Relaxed surfaces of Ti4ZnN2 (P63/mmc)

Miller indices refer to the conventional cell with roughly a = 3.0 Å, c = 23.1 Å. A slab's termination, or an adsorbate's site, needn't be the most stable one. Unless it was free, the lattice is the bulk crystal's, which may come from another functional.

A (0001) slab (4 N, 8 Ti and 2 Zn atoms), relaxed in r2SCAN with the first 8 atoms held:
14
Lattice="3.0009 0 0 -1.5004 2.5988 0 0 0 35.3707" pbc="T T F"
Ti 1.5 0.866 11.851
Ti 0 1.733 14.288
N 0 0 15.461
Ti 1.5 0.866 16.582
Zn 0 1.733 18.789
Ti 1.5 0.866 20.996
N 0 0 22.116
Ti 0 1.733 23.29
Zn 1.5 0.866 7.419
Ti 0 1.733 9.524
N 0 0 10.677
Ti 1.5 0.866 25.739
N 0 0 26.902
Ti 0 1.733 28.034

A (10-10) slab (16 N, 32 Ti and 8 Zn atoms), relaxed in r2SCAN:
56
Lattice="3.0009 0 0 0 22.8776 0 0 0 28.5604" pbc="T T F"
Ti 0 3.502 8.379
Ti 0 7.937 8.379
Zn 1.5 5.719 8.654
N 1.5 2.25 8.949
N 1.5 9.188 8.949
Ti 0 1.211 9.902
Ti 0 10.227 9.902
Zn 0 5.719 10.701
Ti 1.5 3.457 10.755
Ti 1.5 7.982 10.755
Ti 1.5 12.737 11.007
Ti 1.5 21.579 11.007
N 0 2.295 11.627
N 0 9.144 11.627
N 0 13.922 11.703
N 0 20.394 11.703
Ti 1.5 1.121 12.503
Ti 1.5 10.318 12.503
Ti 1.5 14.97 12.66
Ti 1.5 19.346 12.66
Zn 1.5 5.719 12.752
Ti 0 3.468 13.303
Ti 0 7.971 13.303
Ti 0 12.662 13.474
Ti 0 21.654 13.474
Zn 0 17.158 13.559
N 1.5 2.377 14.208
N 1.5 9.061 14.208
N 1.5 13.816 14.353
N 1.5 20.5 14.353
Zn 0 5.719 15.002
Ti 0 1.223 15.086
Ti 0 10.216 15.086
Ti 0 14.906 15.258
Ti 0 19.41 15.258
Zn 1.5 17.158 15.808
Ti 1.5 3.531 15.9
Ti 1.5 7.908 15.9
Ti 1.5 12.559 16.058
Ti 1.5 21.757 16.058
N 0 2.483 16.857
N 0 8.956 16.857
N 0 13.733 16.934
N 0 20.583 16.934
Ti 1.5 1.298 17.554
Ti 1.5 10.141 17.554
Ti 1.5 14.896 17.805
Ti 1.5 19.421 17.805
Zn 0 17.158 17.859
Ti 0 12.65 18.659
Ti 0 21.666 18.659
N 1.5 13.689 19.612
N 1.5 20.627 19.612
Zn 1.5 17.158 19.907
Ti 0 14.94 20.181
Ti 0 19.376 20.181

A (10-11) slab (16 N, 32 Ti and 8 Zn atoms), relaxed in r2SCAN:
56
Lattice="3.0009 0 0 1.5004 23.0247 0 0 0 27.1807" pbc="T T F"
Zn 1.5 5.521 7.06
Ti 3.001 3.619 8.346
N 1.5 2.285 8.705
Ti 3.001 7.103 8.733
Ti 3.001 12.3 9.232
Ti 3.001 1.049 9.443
N 1.5 8.321 9.371
N 1.5 13.44 9.9
Ti 3.001 21.359 10.135
Ti 3.001 9.505 10.229
N 1.5 20.078 10.632
Ti 1.5 3.014 10.704
Zn 3.001 5.192 10.665
Ti 3.001 14.396 10.941
Ti 1.5 7.329 11.204
N 3.001 1.758 11.355
Ti 3.001 18.888 11.423
Ti 1.5 12.001 11.559
Ti 1.5 0.471 12.041
N 3.001 8.426 12.055
Zn 1.5 16.543 12.053
N 3.001 13.085 12.539
Ti 1.5 21.05 12.572
Zn 1.5 4.973 12.848
Ti 1.5 9.495 13.014
Ti 3.001 2.688 13.192
N 3.001 19.788 13.269
Ti 1.5 14.129 13.478
Ti 3.001 7.135 13.703
N 1.5 1.476 13.912
Ti 1.5 18.577 13.989
Ti 3.001 11.77 14.167
Zn 3.001 16.292 14.333
Ti 3.001 0.214 14.608
N 1.5 8.18 14.642
Zn 3.001 4.722 15.128
N 1.5 12.839 15.126
Ti 3.001 20.794 15.14
Ti 3.001 9.264 15.622
Ti 1.5 2.377 15.758
N 1.5 19.507 15.826
Ti 3.001 13.936 15.977
Ti 1.5 6.869 16.24
N 3.001 1.187 16.548
Zn 1.5 16.073 16.516
Ti 3.001 18.251 16.477
Ti 1.5 11.76 16.952
Ti 3.001 22.93 17.046
N 3.001 7.825 17.28
Ti 1.5 20.216 17.738
N 3.001 12.944 17.81
Ti 1.5 8.965 17.949
Ti 1.5 14.162 18.448
N 3.001 18.979 18.476
Ti 1.5 17.646 18.834
Zn 3.001 15.744 20.121

A (20-21) slab (32 N, 64 Ti and 16 Zn atoms), relaxed in r2SCAN:
112
Lattice="3.0009 0 0 1.5004 45.8289 0 0 0 29.1868" pbc="T T F"
Ti 3.001 3.349 8.313
Ti 3.001 7.779 8.524
Zn 1.5 5.551 8.682
N 1.5 2.074 8.822
N 1.5 8.998 9.154
Ti 3.001 26.166 9.412
Ti 3.001 0.991 9.726
Ti 3.001 30.584 9.729
Zn 1.5 28.359 9.761
N 1.5 24.893 9.921
Ti 3.001 9.988 10.159
Ti 3.001 35.64 10.25
N 1.5 31.77 10.372
Ti 1.5 3.191 10.686
Zn 3.001 5.452 10.725
Ti 3.001 44.266 10.711
Ti 3.001 23.808 10.825
Ti 1.5 7.705 10.9
N 1.5 36.753 10.941
Ti 3.001 32.884 11.309
Ti 1.5 12.438 11.387
N 1.5 43.051 11.352
N 3.001 1.99 11.501
N 3.001 8.821 11.829
Ti 1.5 21.246 11.809
Ti 1.5 26.011 11.786
Zn 3.001 28.296 11.808
Ti 3.001 37.685 11.997
N 3.001 13.585 12.142
Ti 1.5 30.555 12.109
Ti 1.5 0.777 12.32
Ti 3.001 41.96 12.256
N 3.001 20.03 12.449
N 3.001 24.807 12.599
Ti 1.5 35.289 12.587
Zn 1.5 5.35 12.776
Ti 1.5 9.949 12.762
N 3.001 31.681 13.017
Zn 1.5 39.759 13.069
Ti 3.001 3.079 13.232
Ti 1.5 14.583 13.15
Ti 1.5 44.221 13.184
Ti 3.001 7.567 13.444
Ti 1.5 18.939 13.356
Ti 1.5 23.59 13.416
N 3.001 36.368 13.588
Ti 3.001 12.239 13.849
Zn 1.5 28.173 13.879
Ti 1.5 32.744 13.985
N 3.001 43.026 14.006
N 1.5 1.948 14.085
Zn 3.001 16.717 14.158
Ti 3.001 21.204 14.279
Ti 3.001 25.894 14.327
N 1.5 8.609 14.403
Ti 3.001 30.384 14.636
Ti 1.5 37.401 14.551
N 1.5 13.347 14.784
Ti 3.001 0.753 14.908
Ti 1.5 41.892 14.86
Zn 3.001 5.24 15.029
N 1.5 20.009 15.101
N 1.5 24.76 15.181
Ti 3.001 35.041 15.201
Ti 3.001 9.717 15.338
Zn 3.001 39.612 15.308
N 1.5 31.417 15.599
Ti 3.001 14.39 15.743
Ti 1.5 3.018 15.831
Ti 3.001 44.195 15.771
Ti 1.5 7.373 16.037
Ti 3.001 18.877 15.955
Ti 3.001 23.564 16.002
Zn 3.001 28.026 16.118
N 1.5 36.104 16.17
Ti 1.5 12.007 16.424
Zn 1.5 16.607 16.411
Ti 3.001 32.496 16.599
N 1.5 42.978 16.588
N 3.001 1.927 16.738
Ti 1.5 21.18 16.866
Ti 1.5 25.825 16.93
N 3.001 8.371 17.045
Ti 3.001 37.231 17.078
Ti 1.5 30.1 17.19
Ti 1.5 0.711 17.378
N 3.001 13.135 17.358
Zn 1.5 39.49 17.379
Ti 3.001 41.775 17.401
N 3.001 19.966 17.686
Ti 1.5 9.519 17.8
N 3.001 24.734 17.835
Ti 1.5 34.901 17.878
N 3.001 31.032 18.246
Ti 1.5 14.252 18.287
Ti 1.5 43.978 18.361
Zn 3.001 16.505 18.462
Ti 1.5 18.765 18.501
Ti 1.5 23.519 18.475
N 3.001 36.015 18.815
Ti 1.5 32.146 18.936
Ti 3.001 11.969 19.028
N 3.001 42.892 19.266
Zn 3.001 39.427 19.426
Ti 3.001 20.966 19.461
Ti 1.5 37.202 19.458
Ti 1.5 41.619 19.775
N 1.5 12.958 20.033
N 1.5 19.883 20.365
Zn 1.5 16.406 20.505
Ti 3.001 14.178 20.663
Ti 3.001 18.608 20.873
